Relaxed crystal structures

K2SeO3 (P-3), relaxed in r2SCAN:
{"group": "P-3", "cell": {"a": 6.136, "c": 6.953}, "sites": [["K", "1a", 0, 0, 0], ["K", "1b", 0, 0, 0.5], ["K", "2d", "1/3", "2/3", 0.1398], ["Se", "2d", "1/3", "2/3", 0.6618], ["O", "6g", 0.1336, 0.3868, 0.7667]]}

KNO3 (Pmmn), relaxed in r2SCAN:
{"group": "Pmmn", "origin": 2, "cell": {"a": 5.484, "b": 5.224, "c": 4.754}, "sites": [["K", "2b", 0.75, 0.25, 0.8988], ["N", "2a", 0.25, 0.25, 0.508], ["O", "2a", 0.25, 0.25, 0.7724], ["O", "4f", 0.448, 0.25, 0.3771]]}

K2C2O4 (Cmmm), relaxed in r2SCAN:
{"group": "Cmmm", "cell": {"a": 6.639, "b": 10.261, "c": 3.401}, "sites": [["K", "4j", 0, 0.2924, 0.5], ["C", "4g", 0.1192, 0, 0], ["O", "8p", 0.2043, 0.1093, 0]]}

K2OSeCl4 (P4mm), relaxed in r2SCAN:
{"group": "P4mm", "cell": {"a": 7.138, "c": 4.324}, "sites": [["K", "2c", 0.5, 0, 0.452], ["Se", "1a", 0, 0, 0.0086], ["O", "1a", 0, 0, 0.3812], ["Cl", "4d", 0.2468, 0.2468, 0.9478]]}

SeOCl2 (Pmn21), relaxed in r2SCAN:
{"group": "Pmn2_1", "cell": {"a": 10.937, "b": 4.47, "c": 4.35}, "sites": [["Se", "2a", 0, 0.3141, 0], ["O", "2a", 0, 0.6683, -0.053], ["Cl", "4b", 0.154, 0.2362, 0.3313]]}

K2(NO3)(N3) (Amm2), relaxed in r2SCAN:
{"group": "Amm2", "cell": {"a": 3.466, "b": 10.209, "c": 7.944}, "sites": [["K", "4e", 0.5, 0.2706, 0.224], ["N", "2a", 0, 0, 0.0032], ["N", "4d", 0, 0.1151, 0.0018], ["N", "2a", 0, 0, 0.487], ["O", "2a", 0, 0, 0.6461], ["O", "4d", 0, 0.1066, 0.4105]]}

K2CO2(CO3) (Amm2), relaxed in r2SCAN:
{"group": "Amm2", "cell": {"a": 3.497, "b": 10.072, "c": 7.406}, "sites": [["K", "4e", 0.5, 0.289, 0.207], ["C", "2a", 0, 0, 0.0199], ["O", "4d", 0, 0.1151, 0.0192], ["C", "2a", 0, 0, 0.4957], ["O", "2a", 0, 0, 0.6733], ["O", "4d", 0, 0.1122, 0.4131]]}
